Relaxed structures from a DFT study of P on Si's site next to a vacancy of O in SiO2 (P3221)

They can include metastable forms and reference structures, such as a clean host or a free molecule. Learned potentials proposed many of the starting structures, and made any amorphous part.

A periodic cell (O95PSi47, charge +3), relaxed in HSE06:
143
Lattice="-12.2981 4.2602 0 -2.4596 -12.7805 0 7.3788 4.2602 10.8321" pbc="T T T"
Si -5.988 -2.054 -0.001
Si -10.959 -1.999 0.011
Si -8.501 2.246 0.017
Si -1.105 -2.034 0.076
O -2.14 -6.184 0.399
O -4.588 -10.289 0.598
O -11.976 -6.028 0.582
O -7.046 -6.044 0.591
O -4.468 -1.929 0.605
O -9.487 -1.772 0.635
O -11.971 2.71 0.576
O -7.079 2.494 0.713
O -2.133 -11.016 1.134
O -9.503 -6.772 1.113
O -4.586 -6.74 1.147
O -9.563 1.743 1.134
O -4.598 1.785 1.148
O -11.971 -2.398 1.216
O -6.986 -2.428 1.211
O -1.928 -2.669 1.499
Si -10.968 -6.546 1.718
Si -1.206 -6.476 1.671
Si -10.982 2.141 1.741
Si -3.581 -10.738 1.778
Si -6.053 -6.512 1.771
Si -8.463 -2.182 1.798
Si -6.034 2.013 1.844
Si -3.604 -2.259 1.907
O 0.52 -3.434 2.277
O -11.481 -7.882 2.43
O -6.562 -7.87 2.461
O -1.634 -7.767 2.511
O -8.976 -3.564 2.492
O -6.499 0.619 2.514
O -1.642 0.686 2.472
O -1.374 -5.169 2.641
O -4.037 -3.633 2.581
Si -1.003 -3.632 2.715
O -3.504 -9.585 2.897
O -10.884 -5.38 2.867
O -6.015 -5.346 2.894
O 1.397 -1.075 2.948
O -3.508 -1.046 2.925
O -8.46 -1.075 2.964
O -5.96 3.14 2.99
Si -9.865 -4.368 3.505
Si -7.502 -8.482 3.619
Si -2.613 -8.453 3.595
Si -5.109 -4.258 3.633
Si -7.504 0.045 3.634
Si -2.603 0.114 3.625
Si -9.963 4.321 3.606
O -1.36 -3.01 4.121
O -8.462 -7.321 4.221
O -3.592 -7.348 4.236
O -6.03 -3.065 4.194
O -8.442 1.207 4.222
O 1.406 1.22 4.223
O -10.957 -3.177 4.278
O -3.558 1.237 4.251
O -1.686 -9.069 4.769
O -9.12 -4.866 4.825
O -4.27 -4.89 4.848
O -1.706 -0.529 4.801
O -9.054 3.7 4.778
O -4.14 3.722 4.824
O -6.695 -0.633 4.863
Si -8.55 -6.285 5.44
Si -3.728 -6.283 5.424
Si -6.086 -2.012 5.411
Si -1.237 -1.958 5.365
Si -8.531 2.31 5.399
Si -3.628 2.327 5.449
Si 1.282 2.315 5.396
P 1.398 -6.933 5.663
O 0.27 -1.888 5.908
O 2.745 2.615 6.042
O -7.117 -5.986 6.089
O -2.259 -6.008 6.075
O -4.658 -1.773 6.085
O -7.096 2.549 6.079
O -2.173 2.553 6.101
O -9.629 -2.229 6.237
O 0.168 -6.755 6.415
O -7.076 -2.669 6.538
O -2.186 -2.492 6.543
O 2.736 -2.503 6.512
O 0.291 1.787 6.548
O -4.678 -6.827 6.599
O -4.639 1.798 6.589
O -7.123 6.018 6.574
Si 1.268 -2.276 7.121
Si -6.121 -6.521 7.247
Si -3.624 -2.26 7.232
Si -6.098 2.018 7.227
Si -1.157 2.007 7.228
Si 3.71 2.007 7.193
Si -1.358 -6.495 7.275
Si -8.343 -2.513 7.453
O 0.793 -3.675 7.78
O -6.636 0.622 7.835
O 3.152 0.644 7.809
O -1.65 -7.929 7.865
O -4.108 -3.657 7.87
O -1.693 0.628 7.854
O -4.247 4.915 7.893
O -8.88 -3.838 8.139
O 3.87 -5.48 8.34
O 1.285 -1.133 8.26
O 3.794 3.148 8.344
O -6.001 -5.402 8.395
O -1.032 -5.408 8.36
O -3.544 -1.143 8.386
O -6.039 3.099 8.428
O -1.028 3.082 8.431
Si -5.043 -4.274 9.028
Si -0.104 -4.232 8.995
Si -7.537 -0.018 8.996
Si -2.607 0.001 9.025
Si 2.247 -0.045 8.956
Si -5.091 4.22 9.066
Si -0.087 4.202 9.075
Si 2.247 -8.611 9.166
O 1.378 -7.355 9.639
O 3.695 -3.244 9.599
O -6.005 -3.124 9.632
O -1.062 -3.107 9.605
O -3.546 1.117 9.715
O 1.356 1.071 9.699
O -0.985 5.37 9.711
O -6.026 5.322 9.828
O 3.219 -0.709 10.057
O -4.113 -4.907 10.184
O 0.815 -4.864 10.151
O -6.602 -0.628 10.153
O -1.651 -0.614 10.171
O -4.088 3.636 10.178
O 0.937 3.606 10.173
O 5.392 3.467 10.448
Si 3.717 -2.085 10.719
Si 1.319 -6.235 10.824
Si -6.063 -2.002 10.795
Si -1.124 -2.001 10.781

A periodic cell (O95PSi47, charge +1), relaxed in HSE06:
143
Lattice="-12.2981 4.2602 0 -2.4596 -12.7805 0 7.3788 4.2602 10.8321" pbc="T T T"
Si -5.999 -2.071 0.003
Si -10.958 -2.031 0.012
Si -1.103 -2.011 0.031
O -2.158 -6.221 0.397
O -11.969 2.726 0.55
O -4.584 -10.303 0.591
O -7.052 -6.056 0.622
O -11.983 -5.946 0.648
O -4.48 -1.944 0.618
O -9.49 -1.822 0.63
O -7.068 2.481 0.726
O -4.599 -6.796 1.142
O -9.56 1.734 1.094
O -2.125 -11 1.156
O -9.526 -6.724 1.153
O -7.001 -2.477 1.2
O -11.994 -2.408 1.196
O -4.579 1.812 1.196
O -1.926 -2.644 1.469
Si -1.217 -6.486 1.673
Si -10.974 2.14 1.701
Si -3.58 -10.728 1.778
Si -6.049 -6.528 1.792
Si -10.969 -6.444 1.804
Si -8.481 -2.238 1.817
Si -3.595 -2.26 1.905
Si -6.027 2.02 1.868
O 0.52 -3.431 2.229
O -6.575 -7.873 2.494
O -11.489 -7.821 2.455
O -1.656 -7.762 2.526
O -8.995 -3.576 2.543
O -6.476 0.625 2.535
O -1.633 0.692 2.478
O -1.396 -5.151 2.599
O -4.006 -3.626 2.604
Si -0.994 -3.628 2.688
O -3.527 -9.569 2.892
O -5.945 -5.368 2.911
O -8.446 -1.055 2.906
O 1.424 -1.083 2.909
O -3.502 -1.036 2.913
O -10.892 -5.319 2.956
O -5.981 3.153 3.011
Si -2.617 -8.462 3.617
Si -7.503 0.027 3.627
Si -2.599 0.116 3.623
Si -9.965 4.322 3.595
Si -7.525 -8.472 3.652
Si -5.058 -4.276 3.67
Si -9.976 -4.2 3.662
O -1.354 -2.984 4.082
O -6 -3.106 4.23
O -8.432 1.199 4.218
O 1.348 1.164 4.222
O -3.592 -7.371 4.283
O -8.473 -7.327 4.267
O -10.954 -3.076 4.304
O -3.553 1.236 4.253
O -1.704 -9.126 4.765
O -9.077 -4.843 4.834
O -6.685 -0.658 4.836
O -1.712 -0.529 4.804
O -9.062 3.681 4.763
O -4.153 3.709 4.84
O -4.184 -4.9 4.863
Si -8.551 -6.232 5.449
P 1.253 -6.128 5.371
Si -6.134 -2.043 5.44
Si -1.245 -1.968 5.354
Si -8.546 2.293 5.396
Si 1.274 2.269 5.395
Si -3.639 -6.289 5.476
Si -3.639 2.317 5.459
O 0.251 -1.889 5.917
O 2.735 2.488 6.03
O -2.164 -6.071 6.078
O -7.089 -5.999 6.086
O -9.609 -1.999 6.083
O -4.693 -1.774 6.102
O -7.115 2.537 6.089
O -2.193 2.548 6.123
O 0.335 -6.831 6.516
O -2.215 -2.506 6.51
O 2.717 -2.506 6.508
O 0.269 1.746 6.541
O -4.638 -6.792 6.636
O -7.13 -2.652 6.552
O -4.659 1.768 6.581
O -7.096 6.041 6.607
Si 1.251 -2.287 7.128
Si -1.115 -6.565 7.199
Si -8.566 -2.428 7.242
Si -3.645 -2.276 7.219
Si -6.115 1.996 7.23
Si -1.159 2.003 7.238
Si 3.72 1.989 7.2
Si -6.099 -6.512 7.25
O 0.764 -3.649 7.824
O -6.653 0.608 7.839
O 3.212 0.599 7.828
O -1.595 -7.953 7.857
O -4.121 -3.673 7.857
O -1.707 0.626 7.861
O -4.215 4.911 7.893
O 3.283 -8.034 8.016
O 1.284 -1.12 8.244
O 3.833 -5.508 8.326
O -6.007 -5.407 8.422
O -1.034 -5.45 8.361
O -3.532 -1.172 8.385
O -6.023 3.092 8.416
O -1.001 3.08 8.428
O 3.738 3.093 8.381
Si -5.03 -4.284 9.038
Si -0.136 -4.279 9.004
Si -7.576 -0.078 8.969
Si 2.265 -0.059 8.953
Si -2.604 -0.026 9.03
Si -0.035 4.209 9.043
Si 2.209 -8.589 9.083
Si -5.067 4.209 9.055
O 3.684 -3.274 9.587
O 1.324 -7.4 9.69
O -1.083 -3.16 9.667
O -5.937 -3.137 9.703
O -3.556 1.074 9.722
O 1.376 1.065 9.689
O -0.957 5.348 9.704
O -5.999 5.3 9.832
O 3.196 -0.748 10.076
O -6.617 -0.647 10.138
O -4.069 -4.925 10.163
O 0.814 -4.879 10.162
O -1.627 -0.642 10.154
O -4.065 3.603 10.155
O 0.935 3.59 10.185
O 5.427 3.482 10.348
Si 3.703 -2.131 10.716
Si 1.315 -6.251 10.829
Si -6.043 -1.985 10.822
Si -1.134 -2.022 10.813
Si -1.092 6.487 10.827

A periodic cell (O95PSi47, charge +2, net moment 1 μB), relaxed in HSE06:
143
Lattice="-12.2981 4.2602 0 -2.4596 -12.7805 0 7.3788 4.2602 10.8321" pbc="T T T"
Si -6.112 -2.049 0.02
Si -8.542 2.249 0.016
Si -3.499 -6.42 0.119
O -4.719 -10.2 0.639
O -12.231 -5.876 0.574
O -9.517 -1.753 0.634
O -7.197 -6.07 0.695
O -4.608 -1.706 0.655
O -12.024 2.502 0.714
O -7.11 2.537 0.68
O -2.253 -10.894 0.886
O -2.199 -5.88 0.885
O -9.759 -6.647 1.043
O -4.695 -6.767 1.124
O -2.19 -2.566 1.082
O -12.005 -2.435 1.144
O -4.677 1.728 1.123
O -7.079 -2.487 1.2
O -9.556 1.75 1.158
Si -3.671 -10.708 1.724
Si -6.134 -6.547 1.807
Si -11.156 -6.399 1.771
Si -8.565 -2.252 1.829
Si -3.561 -2.3 1.832
Si -10.985 1.993 1.847
Si -6.106 1.996 1.818
Si -1.103 -6.474 1.91
O -11.662 -7.771 2.421
O -9.076 -3.64 2.442
O -4.176 -3.638 2.416
O -6.627 0.604 2.443
O -1.64 0.661 2.368
O -6.601 -7.929 2.482
O -1.608 -7.902 2.463
O 0.805 -3.648 2.493
O -3.461 -9.654 2.9
O -6.032 -5.403 2.941
O -11.068 -5.249 2.888
O -3.523 -1.098 2.883
O 1.421 -1.155 3.008
O -8.481 -1.149 2.991
O -6.011 3.09 2.993
O -0.973 -5.45 3.134
Si -2.585 0.069 3.542
Si -7.554 -8.535 3.634
Si -2.558 -8.524 3.611
Si -5.094 -4.284 3.597
Si -10.044 -4.212 3.602
Si -7.543 -0.006 3.628
Si -9.958 4.26 3.65
Si -0.085 -4.239 3.701
O -8.502 -7.39 4.243
O -3.529 -7.408 4.24
O -5.995 -3.121 4.236
O -3.548 1.184 4.169
O -1.079 -3.1 4.26
O -10.867 -3.016 4.292
O -8.476 1.121 4.288
O 1.383 1.074 4.365
O -9.146 -4.919 4.732
O -4.115 -4.894 4.713
O -1.697 -0.602 4.694
O -8.923 3.636 4.732
O -1.655 -9.174 4.77
O -6.602 -0.635 4.777
O -4.196 3.633 4.823
O 0.862 -4.781 4.888
Si -8.562 -6.263 5.394
Si -3.607 -6.269 5.382
Si -6.075 -2.016 5.405
Si -1.175 -1.959 5.392
Si -3.636 2.243 5.396
Si 1.345 -6.197 5.492
Si -8.525 2.236 5.451
Si 1.314 2.248 5.465
O -7.097 -5.989 6.01
O -2.155 -6.03 6.024
O 0.264 -1.678 6.042
O -2.157 2.484 5.983
O -4.629 -1.75 6.056
O 2.77 2.507 6.099
O -9.52 -1.705 6.2
O -7.105 2.296 6.212
O -4.628 -6.715 6.548
O 0.307 -6.731 6.603
O -7.061 -2.553 6.563
O -2.169 -2.433 6.566
O 2.697 -2.436 6.58
O -4.594 1.668 6.565
O 0.303 1.802 6.639
O -7.062 6.027 6.593
Si -6.092 -6.481 7.171
Si -1.168 -6.505 7.204
Si -3.618 -2.217 7.219
Si 1.235 -2.21 7.204
Si -1.191 2.03 7.186
Si 3.787 2.004 7.239
Si -8.482 -2.307 7.268
Si -6.002 1.895 7.315
O -1.683 -7.89 7.85
O -1.72 0.657 7.83
O -4.128 4.918 7.828
O -9.032 -3.684 7.883
O -4.119 -3.603 7.874
O 0.712 -3.575 7.869
O 3.28 0.61 7.872
O -6.355 0.516 8.131
O -1.152 -5.37 8.35
O -6.027 -5.347 8.337
O -1.173 3.17 8.329
O -3.573 -1.114 8.398
O 1.315 -1.077 8.368
O -5.918 3.082 8.4
O 3.846 3.089 8.433
O 4.04 -5.532 8.509
Si 2.315 -8.531 9.045
Si -5.036 -4.278 8.995
Si -0.231 -4.229 9.006
Si 2.456 -0.155 9.003
Si -2.623 0.041 9.009
Si -0.174 4.249 8.972
Si -5.019 4.274 9.002
Si -7.241 -0.261 9.217
O -5.963 5.415 9.643
O 1.379 -7.377 9.662
O -5.968 -3.084 9.679
O -1.176 -3.107 9.666
O -3.564 1.16 9.684
O -1.039 5.372 9.716
O 3.446 -1.019 9.909
O 1.699 0.948 9.961
O 0.784 3.479 10.044
O -1.643 -0.563 10.138
O -4.164 -4.905 10.178
O 0.702 -4.875 10.153
O 4.289 -3.538 10.199
O 5.705 3.646 10.223
O -4.071 3.694 10.172
P -6.169 -1.89 10.638
Si 1.226 -6.246 10.8
Si -1.242 -1.972 10.806
Si -3.602 2.303 10.825
Si 6.251 2.253 10.811

A periodic cell (O95PSi47, net moment 1 μB), relaxed in HSE06:
143
Lattice="-12.2981 4.2602 0 -2.4596 -12.7805 0 7.3788 4.2602 10.8321" pbc="T T T"
Si -6.045 -10.539 0.003
Si -3.526 -6.366 0.013
P -13.687 -6.191 0.015
Si -11.006 -1.976 0.001
Si -6.048 -2.031 0.015
Si -1.164 -2.01 0.011
Si -8.539 2.252 0.031
O -12.229 -5.952 0.622
O -9.554 -1.732 0.649
O -11.991 2.458 0.628
O -4.589 -10.361 0.676
O -7.17 -6.009 0.704
O -4.618 -1.73 0.688
O -7.085 2.519 0.666
O -2.193 -5.917 0.8
O -9.718 -6.688 1.026
O -4.67 -6.795 1.07
O -4.618 1.763 1.146
O -2.133 -11.225 1.232
O -12.02 -2.483 1.151
O -7.09 -2.494 1.154
O -2.156 -2.475 1.192
O -9.538 1.75 1.194
Si -11.132 -6.44 1.744
Si -6.088 -6.538 1.775
Si -3.615 -2.26 1.831
Si -8.541 -2.239 1.798
Si -11.003 1.995 1.814
Si -6.067 2.001 1.805
Si -3.607 -10.857 1.851
Si -1.143 -6.498 1.868
O -6.598 -7.925 2.413
O -11.608 -7.818 2.412
O -4.126 -3.664 2.424
O -9.064 -3.623 2.432
O -6.585 0.616 2.438
O -1.678 -7.9 2.458
O 0.777 -3.631 2.488
O -1.684 0.571 2.519
O -11.005 -5.304 2.882
O 1.34 -1.12 2.947
O -3.492 -9.698 2.964
O -5.964 -5.445 2.953
O -3.564 -1.175 3.023
O -8.466 -1.125 2.961
O -5.992 3.107 2.974
O -1.009 -5.451 3.079
Si -7.514 -8.524 3.595
Si -2.597 -8.532 3.625
Si -5.046 -4.29 3.59
Si -10.016 -4.233 3.58
Si -7.511 -0.001 3.607
Si -10.029 4.287 3.583
Si -0.117 -4.256 3.676
Si -2.637 -0.033 3.67
O -8.441 -7.381 4.24
O -5.986 -3.151 4.226
O -3.547 -7.414 4.29
O -10.879 -3.064 4.27
O -1.102 -3.144 4.294
O -8.422 1.146 4.269
O -3.563 1.131 4.279
O 1.338 1.135 4.284
O -9.105 -4.916 4.718
O -6.574 -0.654 4.743
O -9.049 3.658 4.692
O -4.095 3.658 4.741
O -1.65 -9.134 4.78
O -4.108 -4.897 4.753
O 0.845 -4.829 4.837
O -1.723 -0.651 4.843
Si -8.542 -6.261 5.394
Si -3.619 -6.271 5.431
Si -6.067 -2.036 5.388
Si -8.514 2.308 5.384
Si -3.605 2.282 5.408
Si 1.312 2.266 5.433
Si 1.343 -6.232 5.458
Si -1.185 -2.035 5.462
O -4.618 -1.795 6.046
O -2.137 2.523 6.023
O -7.061 2.633 5.999
O -7.1 -5.979 6.054
O -2.172 -6.026 6.089
O 0.28 -1.791 6.071
O 2.777 2.498 6.052
O -9.524 -1.734 6.151
O -7.072 -2.558 6.532
O 0.301 -6.76 6.57
O -4.647 -6.711 6.595
O -2.18 -2.542 6.628
O 2.775 -2.43 6.55
O -4.614 1.833 6.575
O 0.315 1.799 6.609
O -7.072 6.015 6.562
Si -6.107 -6.465 7.231
Si -1.143 -6.512 7.232
Si 1.319 -2.256 7.209
Si -3.639 -2.244 7.244
Si -1.157 2.041 7.208
Si 3.776 1.997 7.216
Si -6.097 2.064 7.166
Si -8.48 -2.277 7.261
O -6.707 0.681 7.68
O 3.248 0.617 7.845
O -1.693 0.667 7.839
O -1.662 -7.886 7.886
O -9.03 -3.668 7.867
O 0.844 -3.64 7.882
O -4.168 4.938 7.879
O -4.194 -3.569 7.966
O -1.042 -5.391 8.386
O -6.05 -5.341 8.395
O -3.564 -1.08 8.352
O 1.353 -1.126 8.357
O -6.012 3.13 8.377
O 3.852 3.107 8.383
O -1.11 3.162 8.365
O 4.014 -5.487 8.461
Si 2.327 -8.532 9.026
Si -0.098 -4.26 9.037
Si -7.194 -0.131 9.025
Si 2.365 -0.061 9.01
Si -2.613 0.04 9
Si -5.092 4.277 9.025
Si -0.139 4.258 9.032
Si -5.115 -4.237 9.099
O 1.394 -7.386 9.665
O -1.048 -3.132 9.682
O -3.544 1.159 9.681
O -6.048 5.39 9.686
O -1.058 5.39 9.712
O -6.068 -3.122 9.813
O 1.481 1.05 9.764
O 4.188 -3.363 9.91
O 3.353 -0.814 10.027
O -1.649 -0.601 10.118
O 0.804 3.575 10.143
O -4.175 -4.899 10.222
O 0.84 -4.887 10.192
O 5.709 3.635 10.2
O -4.147 3.658 10.179
Si -1.2 -1.984 10.803

A periodic cell (O95PSi47, net moment 1 μB), relaxed in HSE06:
143
Lattice="-12.2981 4.2602 0 -2.4596 -12.7805 0 7.3788 4.2602 10.8321" pbc="T T T"
Si -10.998 -2.017 0.03
Si -5.982 -1.934 0.008
Si -6.055 -10.511 0.068
Si -3.395 -6.217 0.284
O -12.019 -6.059 0.533
O -7.074 -6.099 0.574
O -9.524 -1.741 0.622
O -7.041 2.511 0.609
O -4.591 -10.243 0.68
O -4.583 -1.597 0.72
O -11.999 2.413 0.673
O -9.553 -6.84 1.047
O -2.175 -2.417 1.137
O -7.036 -2.348 1.146
O -2.149 -11.02 1.185
O -4.597 -6.724 1.239
O -2.09 -5.939 1.222
O -11.941 -2.515 1.224
O -9.513 1.74 1.17
O -4.584 1.826 1.26
Si -10.993 -6.524 1.69
Si -3.595 -10.756 1.838
Si -6.091 -6.506 1.784
Si -8.502 -2.213 1.776
Si -3.607 -2.209 1.841
Si -10.955 2.02 1.82
Si -6.075 2.044 1.809
Si -0.923 -6.602 2.194
O -11.533 -7.867 2.394
O -8.905 -3.654 2.366
O -6.647 0.663 2.392
O -1.508 -8.08 2.54
O -6.597 -7.874 2.47
O -4.203 -3.575 2.452
O -1.675 0.639 2.459
O 0.871 -3.606 2.639
O -10.843 -5.383 2.811
O -6.124 -5.316 2.874
O -3.524 -9.662 3.019
O -8.5 -1.101 2.956
O 1.395 -1.101 2.953
O -6.052 3.158 2.97
O -3.471 -1.176 3.067
Si -9.897 -4.268 3.482
Si -7.529 -8.52 3.614
O -0.472 -5.89 3.59
Si -5.193 -4.204 3.57
Si -7.549 0.048 3.572
Si -9.966 4.314 3.584
Si -2.547 -8.556 3.672
Si -2.53 -0.018 3.653
O -10.809 -3.096 4.036
O -3.403 -7.303 4.211
P 0.745 -3.81 4.21
O -6.128 -3.081 4.242
O -8.482 1.181 4.246
O -8.452 -7.399 4.292
O 1.387 1.165 4.253
O -3.471 1.065 4.368
O -0.668 -3.208 4.607
O -9.064 -4.902 4.701
O -4.315 -4.893 4.727
O -1.497 -0.668 4.715
O -6.553 -0.534 4.687
O -4.127 3.586 4.731
O -9.013 3.697 4.726
O -1.741 -9.183 4.917
Si 0.873 -6.149 4.893
Si -8.566 -6.249 5.41
Si -3.74 -6.243 5.376
Si -6.27 -1.954 5.393
Si -8.527 2.319 5.396
Si -3.609 2.249 5.451
Si 1.272 2.203 5.485
Si -1.09 -1.941 5.594
O 2.259 -5.814 5.904
O -7.077 2.536 6.05
O -0.075 -6.656 6.101
O -7.151 -5.969 6.111
O -2.168 2.539 6.102
O -4.877 -1.82 6.185
O 2.704 2.42 6.169
O -2.482 -5.802 6.258
O -4.778 -6.936 6.395
O -7.503 -2.288 6.361
O -2.321 -2.449 6.48
O 2.731 -2.387 6.542
O 0.212 -1.565 6.455
O 0.254 1.632 6.593
O -4.635 1.786 6.605
O -7.11 6.042 6.565
Si -8.955 -1.986 7.029
Si -1.293 -6.453 7.11
Si -6.132 -6.603 7.183
Si -3.743 -2.266 7.228
Si -6.103 2.009 7.227
Si -1.179 1.971 7.238
Si 3.774 1.989 7.29
Si 1.379 -2.194 7.387
O -1.729 -7.864 7.761
O 2.983 -7.636 7.802
O -6.654 0.63 7.829
O -4.213 4.81 7.834
O -4.158 -3.666 7.894
O 0.887 -3.639 7.89
O -1.769 0.608 7.851
O 3.377 0.599 7.998
O 3.569 -5.117 8.211
O -0.935 -5.459 8.323
O -5.92 -5.544 8.373
O -3.613 -1.152 8.383
O -6.058 3.086 8.427
O -1.039 3.075 8.4
O 3.855 3.144 8.409
O 1.638 -1.234 8.646
Si 2.307 -8.452 9.012
Si -5.059 -4.362 9.029
Si -0.075 -4.295 9.006
Si -7.599 0.017 8.989
Si -2.662 -0.029 9.031
Si -5.105 4.224 9.042
Si -0.1 4.248 8.97
Si 2.546 -0.035 9.228
O -1.063 -3.159 9.577
O -6.063 -3.329 9.726
O -3.568 1.102 9.722
O -1.042 5.334 9.696
O -6.015 5.384 9.682
O 1.356 -7.437 9.82
O 1.561 1.086 9.828
O 4.128 -3.056 9.928
O -6.681 -0.855 9.976
O -1.674 -0.671 10.131
O 0.925 3.641 10.051
O 5.823 3.663 10.06
O -4.091 -4.941 10.174
O 0.807 -4.891 10.213
O -4.162 3.609 10.198
O 3.54 -0.576 10.381
Si -6.113 -2.11 10.776
Si -1.147 -2.058 10.753
Si 6.226 2.28 10.8
Si -1.116 6.473 10.828

A periodic cell (O95PSi47, charge -1), relaxed in HSE06:
143
Lattice="-12.2981 4.2602 0 -2.4596 -12.7805 0 7.3788 4.2602 10.8321" pbc="T T T"
Si -8.648 -6.284 0.019
Si -6.082 -2.011 0.014
Si -1.147 -2.003 0.008
Si -5.995 -10.483 0.061
O -4.564 -10.21 0.678
O -2.229 -6.036 0.676
O -9.581 -1.804 0.655
O -4.644 -1.745 0.679
O -12.002 2.493 0.677
O -7.06 2.54 0.651
O -12.43 -6.22 0.792
O -7.261 -6.069 0.803
O -9.819 -6.747 1.014
O -4.732 -6.755 1.105
O -12.063 -2.536 1.114
O -7.109 -2.523 1.148
O -2.172 -2.496 1.144
O -9.518 1.83 1.151
O -4.604 1.785 1.173
Si -3.389 -10.613 1.836
Si -11.221 -6.56 1.786
Si -1.199 -6.542 1.809
Si -8.559 -2.288 1.803
Si -3.604 -2.223 1.819
Si -10.971 2.006 1.814
Si -6.059 2.014 1.805
Si -6.134 -6.537 1.853
O -11.433 0.583 2.415
O -6.61 0.631 2.431
O -1.637 0.73 2.402
O -1.732 -7.881 2.497
O -9.089 -3.66 2.453
O -4.122 -3.609 2.456
O -11.494 -7.943 2.566
O -6.585 -7.91 2.551
O -11.039 -5.375 2.876
O -1.064 -5.383 2.924
O -5.974 -5.399 2.984
O -8.453 -1.16 2.952
O 1.385 -1.182 3.019
O -3.478 -1.098 2.957
O -6.009 3.108 2.992
O -3.783 -9.538 3.098
Si -2.522 0.077 3.545
Si -2.692 -8.508 3.644
Si -10.072 -4.293 3.566
Si -0.111 -4.26 3.56
Si -5.052 -4.24 3.608
Si -7.519 -0.016 3.596
Si -7.539 -8.552 3.675
Si -9.982 4.205 3.7
O -10.987 -3.142 4.224
O -6.017 -3.109 4.218
O -1.013 -3.072 4.154
O -8.486 -7.415 4.31
O -3.506 -7.29 4.319
O -8.474 1.092 4.267
O -3.513 1.124 4.281
O 1.389 1.078 4.359
O -9.152 -4.936 4.726
O -1.565 -0.562 4.693
O -1.709 -9.163 4.758
O 0.774 -4.894 4.751
O -4.118 -4.809 4.791
O -6.572 -0.624 4.753
O -9.041 3.566 4.848
O -4.199 3.596 4.862
Si -1.081 -1.954 5.316
Si -8.574 -6.262 5.43
Si 1.272 -6.285 5.387
Si -6.073 -2.013 5.399
Si -3.612 2.218 5.448
Si 1.291 2.272 5.436
Si -3.607 -6.181 5.462
Si -8.526 2.172 5.464
O -9.56 -1.812 6.005
O 0.364 -1.774 6.005
O -7.127 -5.969 6.074
O -2.166 -5.945 6.136
O -4.625 -1.811 6.061
O -7.071 2.342 6.122
O -2.172 2.517 6.102
O 2.749 2.55 6.072
O -2.102 -2.457 6.446
O -7.106 -2.523 6.522
O 0.28 -6.759 6.566
O -4.647 -6.683 6.586
O 2.764 -2.582 6.621
O -4.594 1.67 6.614
O 0.308 1.809 6.628
O -7.102 6.049 6.615
Si -3.535 -2.3 7.147
Si -6.094 -6.422 7.235
Si -8.552 -2.274 7.176
Si 1.299 -2.279 7.216
Si -1.156 2.034 7.248
Si 3.738 2.047 7.242
Si -1.154 -6.508 7.252
Si -6.035 1.917 7.288
O -3.89 -3.767 7.721
O -1.681 -7.9 7.867
O 3.232 -7.899 7.855
O 0.739 -3.629 7.88
O -1.645 0.645 7.884
O 3.218 0.659 7.867
O -4.126 4.983 7.911
O -6.494 0.575 8.048
O 3.811 -5.376 8.286
O -5.978 -5.259 8.346
O -3.44 -1.188 8.309
O 1.362 -1.129 8.347
O -5.961 3.137 8.341
O -1.046 -5.439 8.45
O -1.108 3.151 8.411
O 3.806 3.162 8.404
Si -4.915 -4.17 8.912
Si 2.316 -8.495 9.045
Si -2.59 -0.022 9.001
Si 2.304 -0.008 9.012
Si -5.047 4.27 9.023
Si -0.146 4.274 9.041
Si -0.137 -4.269 9.075
Si -7.525 -0.113 9.097
O -5.566 -2.777 9.339
O 1.422 -7.347 9.717
O 3.848 -3.206 9.716
O -1.096 -3.142 9.705
O -3.56 1.085 9.66
O 1.385 1.116 9.703
O -5.995 5.369 9.71
O -1.057 5.428 9.69
O -4.108 -4.845 10.146
O 3.248 -0.679 10.128
O 0.815 -4.856 10.224
O -1.657 -0.619 10.171
O -4.112 3.602 10.153
O 0.782 3.624 10.189
O 5.727 3.616 10.156
O -6.753 -0.885 10.276
P -6.396 -2.4 10.795
Si 3.721 -2.051 10.826
Si -3.645 2.211 10.814
Si -1.131 6.574 10.822
